Relaxed structures: amorphous SiO2/HfO2 with an oxide layer of 75% C and 25% Cs

Each slab has the added oxide between SiO2 below and HfO2 above. Learned potentials melted, quenched and relaxed it. DFT then relaxed only its middle, for up to 12 steps.

A slab (C6Cs2Hf24O109Si24), relaxed in r2SCAN:
165
Lattice="10.5 0 0 0 10.5 0 0 0 31" pbc="T T F"
O 1.194 2.421 5.447
O 9.444 0.815 5.806
O 1.853 4.984 5.83
O 3.773 2.955 5.872
O 1.628 7.661 5.925
O 5.391 8.342 6.081
O 7.312 9.922 6.106
O 5.031 0.62 6.221
Si 2.246 3.444 6.165
O 3.962 6.274 6.151
O 1.341 10.381 6.226
Si 0.433 1.247 6.269
O 9.752 8.802 6.395
Si 2.404 6.354 6.52
O 6.418 5.698 6.652
Si 0.856 8.887 6.663
Si 5.823 9.786 6.694
Si 8.786 10.09 6.658
Si 4.861 2.137 6.779
O 6.269 3.005 6.791
Si 5.295 6.881 6.794
Si 6.443 4.4 7.644
O 0.125 1.775 7.772
O 2.088 3.343 7.763
O 2.34 6.485 8.149
O 4.353 1.982 8.33
O 1.108 8.76 8.261
O 5.719 9.681 8.323
O 8.699 10.322 8.274
O 5.27 7.155 8.396
O 5.158 4.375 8.639
O 7.704 4.504 8.675
Si 0.986 2.712 8.752
Si 1.553 7.498 9.162
Si 5.941 8.342 9.252
Si 4.446 3.161 9.442
O 0.121 3.906 9.399
O 7.571 8.203 9.402
O 0.303 6.621 9.673
Si 8.404 9.591 9.679
O 1.575 1.719 9.865
O 3.095 3.861 10
Si 7.702 4.607 10.309
Si 0.07 5.194 10.371
O 2.365 8.073 10.432
O 9.773 9.403 10.528
O 5.243 8.334 10.691
O 7.41 10.426 10.679
O 5.18 2.562 10.774
O 6.364 5.396 10.845
O 9.045 5.298 10.906
O 7.678 3.122 10.971
Si 1.741 1.366 11.426
O 2.699 0.06 11.5
Si 2.631 4.151 11.52
O 1.222 4.983 11.517
Si 2.384 8.987 11.782
Si 6.396 2.69 11.871
O 0.281 0.938 11.994
Si 10.168 9.933 12.033
O 3.826 5.043 12.145
O 2.348 2.683 12.181
Si 5.444 5.282 12.211
Si 5.172 8.211 12.307
Si 7.287 10.39 12.31
O 0.895 8.938 12.491
O 6.72 1.355 12.702
O 3.608 8.443 12.698
O 6.027 3.921 12.896
O 5.611 6.749 12.878
O 6.211 9.313 12.876
O 8.773 9.986 12.87
O 1.833 1.216 14.714
Cs 9.845 5.756 14.767
C 1.64 2.299 15.029
O 8.628 3.253 15.323
O 1.487 3.416 15.306
O 3.109 9.263 15.542
C 2.345 8.4 15.62
O 1.62 7.497 15.665
O 10.442 9.92 16.169
C 8.326 3.173 16.509
O 8.031 7.586 16.737
C 10.071 0.218 17.018
O 7.305 2.542 17.009
Cs 5.739 10.041 17.034
O 0.026 1.456 17.106
O 9.038 3.809 17.495
C 8.869 7.567 17.547
O 9.14 10.375 17.906
O 3.61 1.161 18.302
O 9.744 7.465 18.296
Hf 0.317 2.919 18.509
O 2.095 3.923 18.542
O 3.453 8.662 18.558
O 5.536 3.796 18.937
O 2.333 6.729 18.989
C 2.481 7.971 18.989
Hf 3.737 2.957 19.142
Hf 7.448 3.096 19.056
O 6.721 1.219 19.501
O 1.522 8.771 19.511
O 7.308 8.787 19.542
O 9.207 2.07 19.648
O 1.265 1.565 19.666
Hf 8.334 10.451 19.81
Hf 2.971 0.016 19.888
O 0.006 4.538 19.917
O 7.669 4.92 19.889
O 5.073 6.878 20.337
Hf 1.9 5.152 20.587
O 3.784 4.51 20.662
O 4.723 9.868 20.738
O 3.854 1.765 20.77
Hf 5.737 5.106 20.893
O 9.876 10.25 21.045
Hf 6.109 8.348 21.054
O 9.821 7.012 21.163
Hf 5.701 1.254 21.305
Hf 9.05 5.206 21.319
Hf 0.534 8.525 21.318
Hf 0.131 1.942 21.4
O 6.525 3.13 21.419
O 1.624 3.333 21.706
O 1.917 6.84 21.682
O 1.94 10.186 21.691
O 7.15 10.302 21.701
O 7.184 6.561 21.764
O 9.315 3.293 21.958
O 0.591 1.505 23.345
O 5.841 1.504 23.346
O 0.59 5.007 23.344
O 5.84 5.007 23.345
O 0.59 8.507 23.343
O 5.84 8.504 23.344
O 3.119 1.498 23.541
O 8.369 1.499 23.542
O 3.119 4.997 23.54
O 8.369 4.997 23.543
O 3.119 8.498 23.54
O 8.368 8.498 23.54
Hf 2.006 3.248 23.829
Hf 7.256 3.249 23.83
Hf 2.006 6.748 23.827
Hf 7.256 6.748 23.829
Hf 2.005 10.248 23.829
Hf 7.255 10.247 23.828
Hf 4.591 1.497 24.931
Hf 9.842 1.498 24.93
Hf 4.591 4.997 24.93
Hf 9.842 4.998 24.929
Hf 4.592 8.496 24.929
Hf 9.842 8.498 24.929
O 0.637 3.253 25.299
O 5.886 3.252 25.302
O 0.637 6.753 25.3
O 5.887 6.752 25.302
O 5.887 10.25 25.301
O 0.637 10.253 25.302
O 3.446 3.247 25.355
O 8.696 3.248 25.358
O 3.446 6.746 25.353
O 8.697 6.748 25.354
O 3.446 10.247 25.355
O 8.697 10.248 25.353

A slab (C6Cs2Hf24O109Si24), relaxed in r2SCAN:
165
Lattice="10.5 0 0 0 10.5 0 0 0 30" pbc="T T F"
O 4.05 3.231 5.066
O 6.595 4.036 5.138
O 1.349 4.02 5.318
O 7.47 6.649 5.329
O 6.12 1.372 5.475
O 3.249 5.728 5.548
O 5.039 7.69 5.484
Si 5.555 2.891 5.65
O 9.084 4.483 5.737
O 6.96 9.418 5.685
Si 2.902 4.169 5.798
Si 7.578 5.099 5.902
Si 6.583 7.89 5.965
O 8.576 0.774 6.157
Si 0.034 3.964 6.303
Si 3.808 7.034 6.312
Si 7.029 0.372 6.411
O 2.605 8.134 6.422
O 0.008 2.388 6.69
O 0.534 10.145 6.654
Si 9.966 0.881 6.967
O 5.448 2.96 7.257
Si 1.488 8.949 7.308
O 2.979 3.756 7.389
O 6.995 5.216 7.438
O 0.316 5.029 7.494
O 6.71 7.757 7.589
O 4.504 6.445 7.686
O 0.514 7.755 7.864
O 6.599 0.377 8.036
Si 4.164 3.02 8.214
Si 6.077 6.374 8.156
O 2.411 9.719 8.394
O 9.461 0.794 8.496
Si 0.559 6.25 8.505
O 3.743 1.508 8.622
O 1.973 6.011 9.241
Si 2.648 0.538 9.274
O 1.319 1.459 9.293
Si 6.866 0.468 9.64
O 4.612 3.812 9.565
O 9.854 6.369 9.605
O 5.914 6.137 9.741
Si 10.43 0.824 9.797
O 7.373 1.986 9.964
O 9.216 4.025 10.195
O 7.927 9.89 10.289
O 0.25 9.882 10.455
O 5.553 0.127 10.579
Si 5.024 5.022 10.568
Si 8.546 2.695 10.831
Si 2.167 6.17 10.842
O 2.883 10.45 10.757
Si 9.736 5.413 10.91
O 9.812 1.717 10.962
O 3.608 5.531 11.216
O 2.296 7.758 11.151
O 0.804 5.488 11.515
O 6.02 4.691 11.782
O 9.351 8.191 11.816
Si 2.677 9.203 11.764
Si 8.16 9.361 11.823
Si 10.436 9.45 12
O 8.595 5.608 12.075
Si 5.396 10.119 12.132
O 7.984 3.058 12.292
O 4.133 9.155 12.465
O 6.726 9.218 12.526
Si 7.412 4.564 12.619
O 9.219 10.364 12.647
O 1.367 9.457 12.752
O 5.436 0.918 13.138
O 3.317 1.572 13.28
C 4.465 1.751 13.601
O 7.169 4.591 14.182
O 4.905 2.688 14.35
O 0.556 5.589 14.623
C 10.063 6.166 14.792
Cs 0.773 2.072 14.92
O 9.064 6.734 14.95
Hf 6.647 3.155 15.537
O 6.944 1.264 15.973
O 3.821 6.179 16.104
O 4.011 9.276 16.057
O 8.703 3.373 16.216
C 3.304 5.147 16.217
O 2.775 4.119 16.321
O 9.302 9.775 16.465
C 3.913 10.344 16.52
Cs 6.628 7.483 16.71
C 10.47 9.468 16.907
O 3.816 0.914 16.966
O 5.759 4.084 16.95
O 0.332 8.229 17.072
O 0.778 10.42 17.218
C 9.186 3.959 17.269
O 10.462 4.045 17.393
Hf 7.991 0.715 17.562
O 8.397 4.437 18.145
O 9.557 1.503 18.559
O 7.511 9.69 18.652
O 7.115 2.152 18.815
Hf 6.215 3.996 18.912
O 2.223 5.86 18.858
Hf 1.039 7.634 19.038
O 2.275 9.329 19.021
O 1.723 2.349 19.13
O 6.728 5.844 19.245
Hf 0.802 4.286 19.338
Hf 0.708 0.451 19.357
O 10.172 6.175 19.481
O 10.202 9.035 19.557
O 4.419 4.004 19.895
O 4.414 0.706 20.097
O 4.475 7.632 20.24
Hf 8.511 2.15 20.422
Hf 8.377 5.693 20.367
Hf 3.279 2.277 20.461
O 9.776 3.826 20.454
Hf 3.471 5.957 20.477
Hf 3.576 9.433 20.498
Hf 8.413 9.442 20.452
O 9.84 0.624 20.839
O 7.262 3.92 20.878
O 1.978 7.468 20.924
O 7.775 7.576 20.924
O 2.05 0.541 20.981
O 7.287 0.559 21.012
O 2.083 4.171 20.961
O 3.231 2.301 22.585
O 8.48 2.302 22.579
O 3.229 5.799 22.578
O 8.478 5.8 22.573
O 3.234 9.304 22.584
O 8.482 9.305 22.577
O 0.701 2.302 22.779
O 5.95 2.299 22.777
O 0.697 5.802 22.768
O 5.949 5.801 22.767
O 0.704 9.304 22.778
O 5.951 9.3 22.775
Hf 1.818 0.553 23.069
Hf 7.066 0.55 23.062
Hf 1.815 4.053 23.062
Hf 7.065 4.051 23.056
Hf 1.815 7.551 23.06
Hf 7.065 7.55 23.054
Hf 4.479 2.3 24.17
Hf 9.726 2.301 24.168
Hf 4.478 5.798 24.162
Hf 9.726 5.801 24.16
Hf 4.479 9.298 24.169
Hf 9.728 9.3 24.165
O 3.18 0.554 24.548
O 8.429 0.553 24.539
O 3.179 4.054 24.54
O 8.428 4.056 24.535
O 3.181 7.549 24.535
O 8.43 7.552 24.53
O 5.623 0.548 24.588
O 0.371 0.552 24.592
O 0.37 4.054 24.586
O 5.623 4.052 24.584
O 0.372 7.548 24.584
O 5.624 7.547 24.584

A slab (C6Cs2Hf24O109Si24), relaxed in r2SCAN:
165
Lattice="10.5 0 0 0 10.5 0 0 0 30" pbc="T T F"
O 5.556 5.339 5.128
O 2.915 6.08 5.154
O 4.749 7.971 5.248
O 3.831 10.454 5.167
O 6.627 9.704 5.271
O 1.243 9.675 5.402
Si 4.431 6.442 5.633
O 7.293 3.114 5.68
O 9.223 9.119 5.67
Si 5.069 9.499 5.707
O 1.045 4.351 5.788
O 0.517 7.113 5.787
Si 2.395 0.167 5.965
O 1.891 1.73 6.02
Si 1.555 5.878 6.044
O 9.864 2.401 6.091
Si 6.113 4.17 6.126
Si 0.204 8.68 6.178
Si 7.862 9.688 6.348
Si 0.844 2.901 6.525
O 4.822 3.277 6.598
Si 8.362 2.306 6.657
O 8.015 0.734 6.836
O 4.457 6.346 7.247
O 5.171 9.845 7.306
O 6.718 4.893 7.465
O 2.683 10.059 7.452
O 1.917 5.953 7.625
O 7.599 8.615 7.563
O 0.293 8.938 7.785
O 8.348 3.036 8.128
O 0.941 3.118 8.138
Si 4.509 2.993 8.178
Si 3.371 5.82 8.31
Si 4.021 10.445 8.288
O 3.85 1.557 8.377
Si 7.117 3.914 8.709
O 3.652 4.265 8.727
O 5.894 2.907 8.997
Si 7.813 8.668 9.2
Si 0.294 9.025 9.384
Si 0.902 3.528 9.691
O 3.283 6.702 9.659
O 9.233 9.246 9.701
O 7.738 7.154 9.769
O 3.985 9.857 9.769
O 1.093 10.318 9.904
O 0.85 7.656 10.041
O 6.765 9.559 10.046
O 7.398 4.658 10.073
O 1.422 4.996 10.084
O 9.893 3.572 10.381
O 1.65 2.365 10.475
Si 1.876 6.498 10.476
Si 7.965 5.96 10.795
Si 1.31 0.91 11.088
O 9.545 5.648 11.128
Si 3.883 10.114 11.375
C 9.837 4.366 11.462
Si 6.707 9.889 11.654
O 2.702 0.593 11.836
O 5.311 0.187 11.872
O 0.024 0.942 12.034
O 2.148 6.521 12.079
O 3.513 8.723 12.063
O 7.947 0.265 12.171
O 6.502 2.972 12.189
O 7.349 6.066 12.271
O 4.792 6.507 12.311
O 6.569 8.518 12.508
O 10.038 4.024 12.592
Si 3.431 7.28 12.742
Si 9.438 10.484 12.812
Si 6.213 6.999 12.933
O 9.831 9.001 12.99
O 3.568 3.425 13.071
C 6.472 2.975 13.341
C 2.825 3.723 13.909
O 9.284 0.936 14.256
O 3.337 7.378 14.346
Cs 10.349 6.761 14.412
O 6.441 2.993 14.507
O 6.12 6.84 14.524
O 2.084 4.03 14.753
C 10.18 1.055 15.177
O 0.378 0.111 15.633
O 3.034 0.947 15.593
O 10.364 2.241 15.706
Hf 4.755 7.637 15.758
O 4.276 9.631 15.995
C 3.395 10.486 16.298
O 6.534 8.188 16.803
Hf 1.397 1.591 17.011
Cs 7.995 3.388 17.195
O 3.997 6.654 17.206
O 8.053 6.629 17.396
O 2.776 10.374 17.492
C 7.367 7.715 17.6
O 2.641 2.927 17.659
O 0.269 1.404 18.568
O 7.621 8.31 18.732
O 10.047 5.003 19.004
O 10.345 8.209 18.985
O 5.037 4.794 19.06
O 5.012 8.467 19.097
Hf 3.869 6.616 19.197
O 4.571 1.379 19.253
Hf 9.134 6.721 19.294
Hf 3.539 3.314 19.368
Hf 3.639 9.963 19.469
O 2.491 5.208 19.693
O 2.586 8.096 19.761
O 7.15 3.072 20.202
O 1.961 10.441 20.395
Hf 0.472 1.386 20.547
O 1.929 2.877 20.473
O 7.463 6.478 20.502
O 7.181 10.284 20.486
Hf 0.717 4.657 20.57
Hf 6.356 8.486 20.574
Hf 0.816 8.615 20.604
Hf 6.101 1.426 20.651
Hf 6.232 4.794 20.681
O 4.901 6.61 21.041
O 9.991 3.104 21.13
O 10.349 6.635 21.073
O 4.761 10.039 21.146
O 10.044 10.14 21.137
O 4.765 3.204 21.157
O 6.006 1.374 22.748
O 0.756 1.374 22.75
O 0.757 4.874 22.752
O 6.007 4.876 22.75
O 0.76 8.369 22.755
O 6.007 8.372 22.751
O 3.479 1.382 22.944
O 8.728 1.373 22.942
O 3.478 4.885 22.946
O 8.729 4.877 22.946
O 3.479 8.38 22.946
O 8.731 8.374 22.945
Hf 4.594 3.133 23.232
Hf 9.844 3.125 23.233
Hf 4.596 6.631 23.234
Hf 9.848 6.626 23.238
Hf 4.594 10.13 23.232
Hf 9.845 10.125 23.233
Hf 2.009 1.38 24.334
Hf 7.256 1.373 24.333
Hf 2.008 4.881 24.338
Hf 7.259 4.875 24.335
Hf 2.011 8.378 24.339
Hf 7.26 8.374 24.335
O 0.713 3.131 24.708
O 5.963 3.129 24.706
O 0.717 6.625 24.713
O 5.967 6.626 24.708
O 0.713 10.13 24.708
O 5.961 10.128 24.707
O 3.155 3.132 24.758
O 8.404 3.122 24.756
O 3.16 6.633 24.765
O 8.409 6.626 24.763
O 3.155 10.132 24.757
O 8.404 10.124 24.757

A slab (C6Cs2Hf24O109Si24), relaxed in r2SCAN:
165
Lattice="10.5 0 0 0 10.5 0 0 0 30" pbc="T T F"
O 7.792 6.409 5.116
O 9.318 0.576 5.23
O 5.131 6.697 5.224
O 4.4 3.028 5.306
O 6.5 4.325 5.269
O 0.735 9.336 5.254
O 9.634 3.344 5.4
O 1.735 3.892 5.491
O 2.828 7.731 5.513
O 7.236 1.981 5.555
O 10.344 5.91 5.607
Si 6.416 5.857 5.691
Si 8.843 1.992 5.89
Si 5.953 2.95 5.871
O 9.013 8.357 5.87
Si 0.259 4.372 6.011
Si 9.833 9.723 5.966
Si 9.035 6.769 6.072
Si 2.049 9.017 6.111
Si 3.193 3.701 6.22
O 2.794 10.474 6.219
Si 3.943 6.858 6.327
O 3.531 5.275 6.7
O 3.059 2.506 7.342
O 6.294 5.914 7.32
O 9.304 1.963 7.459
O 5.747 2.725 7.46
Si 2.815 0.906 7.571
O 0.318 4.396 7.638
O 8.743 6.346 7.644
O 4.352 7.884 7.563
O 1.593 8.544 7.594
O 9.842 10.011 7.566
Si 10.226 0.905 8.293
O 1.346 0.961 8.262
Si 7.461 5.685 8.422
O 3.918 0.04 8.457
O 7.516 4.09 8.739
Si 4.293 8.962 8.818
Si 6.271 3.05 8.938
O 1.541 6.379 9.011
Si 0.637 5.039 9.074
Si 1.635 7.991 9.098
O 5.706 8.945 9.61
O 3.064 8.415 9.748
O 9.805 1.082 9.817
O 6.811 1.759 9.751
O 4.993 3.642 9.776
O 7.009 6.336 9.819
O 1.41 3.889 9.909
O 0.416 8.674 9.894
O 9.824 5.468 9.959
O 8.31 8.893 10.479
Si 6.723 8.974 10.886
Si 9.823 8.786 11.074
Si 9.891 1.216 11.42
Si 6.853 1.473 11.361
Si 4.768 3.725 11.395
Si 6.782 6.124 11.423
Si 1.469 3.625 11.509
Si 9.779 5.791 11.562
O 6.493 10.406 11.636
O 0.637 2.224 11.82
O 3.138 3.647 11.806
O 5.543 5.127 11.806
O 8.398 1.737 11.879
O 10.022 7.381 11.908
O 6.464 7.674 11.865
O 10.118 10.158 11.936
O 5.692 2.475 11.991
O 8.214 5.537 12.018
O 0.504 4.843 12.17
O 9.051 3.505 14.39
O 6.731 1.437 14.62
O 1.65 3.056 14.671
C 9.33 4.576 14.735
C 6.31 2.517 14.755
O 5.929 3.605 14.848
O 9.608 5.658 15.059
O 9.691 0.424 15.374
C 2.389 3.571 15.426
O 3.724 7.66 15.492
Cs 0.915 8.435 15.552
C 9.321 1.229 16.129
O 3.11 4.123 16.145
Cs 6.195 9.242 16.257
C 3.724 7.112 16.619
O 4.768 1.529 16.809
O 8.909 2.04 16.865
O 2.517 1.265 17.098
O 2.568 6.839 17.19
O 4.863 6.846 17.195
C 3.753 0.996 17.345
O 4.003 0.179 18.347
O 0.069 0.344 18.818
O 7.219 0.315 18.858
O 0.122 8.065 18.883
O 7.222 8.061 18.924
O 0.15 2.829 18.974
O 7.185 2.806 18.987
O 0.158 5.584 18.951
O 7.21 5.575 18.957
O 3.664 2.628 19.144
O 3.678 5.477 19.088
Hf 1.77 1.592 19.171
Hf 5.529 1.563 19.235
O 3.688 8.046 19.182
Hf 1.981 6.678 19.257
Hf 5.393 6.662 19.263
Hf 8.9 1.482 19.36
Hf 8.928 6.696 19.384
Hf 0.188 9.381 20.362
Hf 7.158 9.376 20.421
O 2.028 10.481 20.361
Hf 3.67 4.095 20.549
Hf 0.187 4.174 20.516
Hf 7.171 4.163 20.508
O 5.354 10.488 20.523
Hf 3.683 9.318 20.631
O 1.913 5.208 20.734
O 5.443 5.188 20.734
O 8.923 10.449 20.685
O 8.929 5.221 20.77
O 1.848 2.717 20.919
O 5.485 2.708 20.928
O 8.925 2.725 20.937
O 1.852 8.007 20.92
O 5.498 7.986 20.931
O 8.938 7.988 20.913
O 0.174 1.041 22.576
O 3.672 1.042 22.576
O 7.173 1.043 22.578
O 0.174 6.293 22.568
O 3.675 6.294 22.568
O 7.176 6.294 22.57
O 0.175 3.568 22.766
O 3.671 3.568 22.763
O 7.173 3.57 22.766
O 0.174 8.82 22.766
O 3.679 8.821 22.765
O 7.178 8.822 22.762
Hf 1.927 7.705 23.049
Hf 5.427 7.705 23.049
Hf 1.923 2.451 23.058
Hf 5.422 2.454 23.056
Hf 8.923 2.453 23.057
Hf 8.925 7.704 23.052
Hf 0.176 5.041 24.154
Hf 3.674 5.041 24.152
Hf 7.174 5.041 24.154
Hf 0.175 10.288 24.16
Hf 3.677 10.288 24.159
Hf 7.176 10.289 24.16
O 1.922 1.081 24.534
O 5.42 1.086 24.532
O 8.926 1.084 24.532
O 1.923 6.334 24.521
O 5.425 6.336 24.523
O 8.927 6.334 24.526
O 1.925 3.891 24.583
O 5.422 3.896 24.578
O 8.923 3.893 24.581
O 1.927 9.139 24.579
O 5.429 9.142 24.581
O 8.923 9.14 24.584

A slab (C6Cs2Hf24O109Si24), relaxed in r2SCAN:
165
Lattice="10.5 0 0 0 10.5 0 0 0 30" pbc="T T F"
O 3.676 7.601 5.051
O 3.082 10.198 5.184
O 2.122 2.226 5.347
O 2.661 4.949 5.341
O 5.307 5.463 5.266
O 0.123 4.007 5.542
Si 3.829 6.07 5.648
O 5.762 9.239 5.557
Si 4.127 9.036 5.73
O 0.396 0.261 5.775
O 7.866 4.524 5.8
O 7.292 7.121 5.791
Si 1.979 0.696 5.923
O 8.884 2.026 5.9
Si 1.704 3.715 5.904
O 8.358 9.813 5.854
Si 6.698 5.622 6.147
Si 9.169 3.607 6.225
Si 7.172 8.71 6.223
Si 9.377 0.523 6.353
O 3.804 6.419 7.23
O 4.008 9.13 7.346
O 2.336 0.606 7.518
O 1.901 3.538 7.506
O 6.119 5.39 7.698
O 9.402 3.874 7.81
O 7.287 8.563 7.857
O 9.405 0.626 7.98
O 8.967 6.445 8.094
Si 3.455 10.267 8.342
Si 4.685 5.792 8.422
Si 9.754 5.168 8.715
O 0.86 5.498 8.767
Si 8.414 7.812 8.768
O 4.608 0.813 8.864
Si 2.01 4.337 8.888
O 9.661 8.819 8.856
O 3.588 4.729 9.057
Si 9.546 10.439 9.448
O 2.97 9.437 9.641
O 5.047 6.73 9.679
O 1.572 3.447 10.19
O 9.24 4.848 10.184
O 7.855 7.298 10.235
O 0.546 10.469 10.15
O 9.174 1.593 10.279
Si 5.013 1.224 10.391
O 6.532 1.677 10.455
O 8.338 9.867 10.507
O 4.191 2.515 11.008
Si 3.424 9.383 11.182
Si 7.931 1.831 11.251
Si 4.781 6.664 11.27
O 4.682 10.425 11.338
Si 0.835 0.126 11.707
Si 1.196 3.19 11.734
Si 9.032 4.537 11.721
O 4.26 5.19 11.693
O 3.791 7.88 11.655
Si 7.666 7.144 11.814
O 7.98 3.332 11.909
Si 4.001 3.671 12.108
O 6.123 6.835 12.133
O 0.747 7.161 12.09
O 2.225 9.902 12.135
Si 8.574 9.874 12.086
O 0.94 1.675 12.178
O 10.483 4.099 12.335
O 8.532 5.904 12.451
O 7.896 0.784 12.562
O 10.136 9.93 12.572
O 2.479 3.644 12.652
O 8.013 8.479 12.689
C 0.531 7.252 13.218
O 5.018 3.342 13.38
O 0.303 7.319 14.357
C 5.086 2.701 14.534
O 3.248 8.525 14.618
C 3.968 9.393 14.797
O 6.173 2.224 14.927
O 4.703 10.275 14.931
O 4.046 2.562 15.283
Cs 1.277 4.003 15.415
Cs 8.837 0.354 15.599
O 9.012 5.534 15.733
C 8.418 6.533 15.791
O 7.814 7.519 15.877
O 1.097 1.296 16.572
Hf 5.174 1.851 16.969
O 2.877 0.037 17.127
O 6.338 0.272 17.102
O 6.394 3.359 17.315
C 1.797 0.723 17.384
O 9.976 8.896 17.644
O 4.08 2.924 18.453
O 1.531 0.685 18.71
C 0.059 8.608 18.651
O 1.389 8.555 18.807
O 4.779 8.587 18.769
O 8.562 3.243 18.928
O 1.241 3.303 18.884
Hf 6.759 4.411 18.896
O 4.872 5.562 18.941
O 1.381 5.777 18.911
O 8.395 5.768 18.851
Hf 6.487 10.04 18.94
O 8.262 0.389 18.978
O 4.731 0.661 18.968
Hf 3.169 9.772 19.18
Hf 3.008 4.42 19.27
Hf 10.123 4.439 19.383
O 10.005 8.158 19.787
O 6.87 8.258 20.001
Hf 4.92 7.116 20.246
O 6.414 3.076 20.335
Hf 8.405 1.737 20.361
Hf 1.232 1.871 20.44
Hf 8.294 6.989 20.437
Hf 1.466 7.094 20.415
Hf 4.728 1.996 20.461
O 3.136 8.264 20.596
O 6.491 0.557 20.845
O 3.034 3.13 20.817
O 3.017 0.507 20.853
O 10.148 0.619 20.898
O 10.136 3.132 20.856
O 3.114 5.809 20.853
O 6.626 5.841 20.86
O 10.13 5.864 20.904
O 1.345 1.699 22.527
O 4.845 1.702 22.521
O 8.336 1.701 22.523
O 1.347 6.951 22.531
O 4.849 6.954 22.533
O 8.338 6.952 22.535
O 1.349 4.422 22.72
O 4.846 4.425 22.725
O 8.344 4.425 22.723
O 1.348 9.672 22.723
O 4.851 9.671 22.726
O 8.347 9.671 22.723
Hf 3.1 0.286 23.007
Hf 6.597 0.288 23.007
Hf 10.097 0.287 23.008
Hf 3.098 5.538 23.014
Hf 6.595 5.542 23.017
Hf 10.098 5.539 23.012
Hf 1.347 2.949 24.11
Hf 4.846 2.948 24.11
Hf 8.344 2.951 24.109
Hf 1.348 8.201 24.115
Hf 4.849 8.201 24.119
Hf 8.347 8.202 24.119
O 3.099 1.652 24.48
O 6.592 1.655 24.481
O 10.09 1.654 24.48
O 3.095 4.094 24.539
O 6.595 4.097 24.539
O 10.098 4.095 24.532
O 3.098 6.904 24.489
O 6.595 6.905 24.497
O 10.099 6.905 24.486
O 3.098 9.346 24.537
O 6.6 9.35 24.541
O 10.098 9.347 24.537

A slab (C6Cs2Hf24O109Si24), relaxed in r2SCAN:
165
Lattice="10.5 0 0 0 10.5 0 0 0 31" pbc="T T F"
O 2.317 4.683 5.478
O 10.159 4.002 5.64
O 4.77 3.497 5.671
O 4.715 6.122 5.748
O 7.372 3.883 6.03
Si 3.841 4.795 6.07
O 1.594 2.268 6.251
Si 1.159 3.825 6.266
O 6.919 7.622 6.282
O 6.469 1.469 6.503
O 2.811 0.039 6.624
Si 6.066 3.047 6.554
Si 8.874 3.632 6.592
O 8.157 9.908 6.625
Si 5.41 7.195 6.758
O 4.389 8.449 6.826
O 8.982 2.022 6.885
O 9.612 7.793 7.038
Si 7.846 0.887 7.181
Si 8.081 8.376 7.166
Si 2.26 1.358 7.4
Si 3.17 9.232 7.517
O 3.602 4.779 7.669
O 1.856 8.238 7.684
O 1.033 4.197 7.853
O 8.996 4.578 7.914
O 5.712 3.369 8.126
O 3.384 2.216 8.213
Si 0.318 7.854 8.159
O 5.585 6.609 8.273
O 1.217 0.791 8.503
Si 4.162 3.597 8.612
O 7.567 8.204 8.725
O 7.768 0.681 8.766
Si 10.361 4.846 8.767
O 0.245 6.421 8.933
O 3.718 9.927 8.893
O 10.392 9.069 9.136
Si 6.573 7.134 9.442
Si 0.34 0.041 9.66
O 3.971 4.102 10.121
Si 4.508 0.054 10.197
O 10.264 4.069 10.193
O 7.385 5.924 10.164
O 9.577 0.795 10.251
O 6.074 0.387 10.355
Si 7.793 0.972 10.369
O 7.92 2.649 10.5
O 5.648 7.703 10.665
O 3.771 1.416 10.795
O 1.301 10.215 10.944
Si 9.166 3.399 11.201
O 3.959 9.433 11.251
O 9.046 8.04 11.477
Si 4.472 4.369 11.621
O 6.061 4.197 11.71
Si 7.215 5.323 11.675
C 10.042 7.576 11.87
O 7.931 0.529 12.015
O 8.627 4.702 12.079
O 4.141 5.921 12.06
Si 5.233 7.138 12.136
O 0.536 7.113 12.283
Si 3.527 1.715 12.364
O 9.8 2.478 12.385
Si 1.275 0.018 12.519
O 3.802 3.292 12.645
O 6.655 6.504 12.681
O 1.967 1.483 12.777
Si 3.827 9.533 12.828
Si 9.108 1.115 12.998
O 10.291 10.469 13.124
O 4.343 0.548 13.242
O 4.732 8.233 13.262
O 2.266 9.432 13.264
Cs 0.925 4.442 14.262
Cs 7.43 9.187 14.341
O 8.538 1.294 14.477
O 7.024 2.946 14.735
C 8.17 2.654 15.01
O 3.956 4.853 15.42
O 9.145 3.215 15.536
C 4.829 5.526 15.787
O 5.698 6.212 16.138
O 0.741 6.155 16.761
O 6.502 1.826 17.5
O 8.394 4.93 17.671
C 0.783 6.966 17.677
O 1.657 7.967 17.729
C 5.783 2.508 18.087
C 9.165 4.21 18.111
O 9.916 3.451 18.608
O 5.051 3.201 18.692
O 10.427 6.89 18.706
O 4.329 10.093 18.765
Hf 2.954 8.656 19.112
O 4.145 7.211 19.273
O 1.391 8.238 20.474
Hf 5.205 10.387 20.491
O 6.461 1.604 20.6
O 1.096 1.861 20.586
O 3.953 4.909 20.743
O 6.417 5.026 20.686
O 1.229 5.056 20.679
O 9.192 5.075 20.693
Hf 10.483 6.702 20.729
O 6.27 8.556 20.671
Hf 10.472 3.434 20.928
Hf 5.112 6.645 20.913
O 3.948 1.442 21.045
O 3.644 9.291 21.127
Hf 5.026 3.241 21.166
O 8.855 7.204 21.848
O 8.673 10.29 21.89
O 8.833 3.025 22.041
Hf 7.748 5.094 22.122
Hf 7.635 1.41 22.243
Hf 2.259 1.643 22.159
Hf 2.55 5.085 22.237
Hf 7.556 8.671 22.226
O 3.622 6.87 22.304
Hf 2.251 8.503 22.273
O 3.555 3.317 22.585
O 1.031 3.387 22.693
O 6.348 3.359 22.698
O 1.034 6.784 22.651
O 6.412 6.753 22.672
O 1.437 10.335 22.704
O 6.194 10.353 22.703
O 2.243 5.084 24.349
O 2.249 8.575 24.347
O 2.247 1.577 24.352
O 7.498 1.574 24.355
O 7.495 5.073 24.354
O 7.501 8.568 24.355
O 4.975 1.575 24.549
O 10.222 1.577 24.543
O 4.97 5.075 24.546
O 10.219 5.078 24.543
O 4.975 8.575 24.548
O 10.224 8.576 24.542
Hf 0.836 3.329 24.834
Hf 6.087 3.327 24.839
Hf 0.839 6.827 24.831
Hf 6.088 6.825 24.839
Hf 0.84 10.326 24.832
Hf 6.09 10.324 24.841
Hf 3.503 1.574 25.936
Hf 8.755 1.574 25.936
Hf 3.5 5.077 25.934
Hf 8.753 5.075 25.935
Hf 3.503 8.574 25.933
Hf 8.758 8.572 25.935
O 2.207 3.331 26.305
O 7.461 3.327 26.309
O 2.21 6.831 26.305
O 7.461 6.824 26.312
O 2.211 10.328 26.304
O 7.464 10.327 26.31
O 4.648 3.326 26.362
O 9.901 3.326 26.358
O 4.651 6.823 26.361
O 9.903 6.825 26.358
O 4.651 10.324 26.361
O 9.904 10.324 26.356
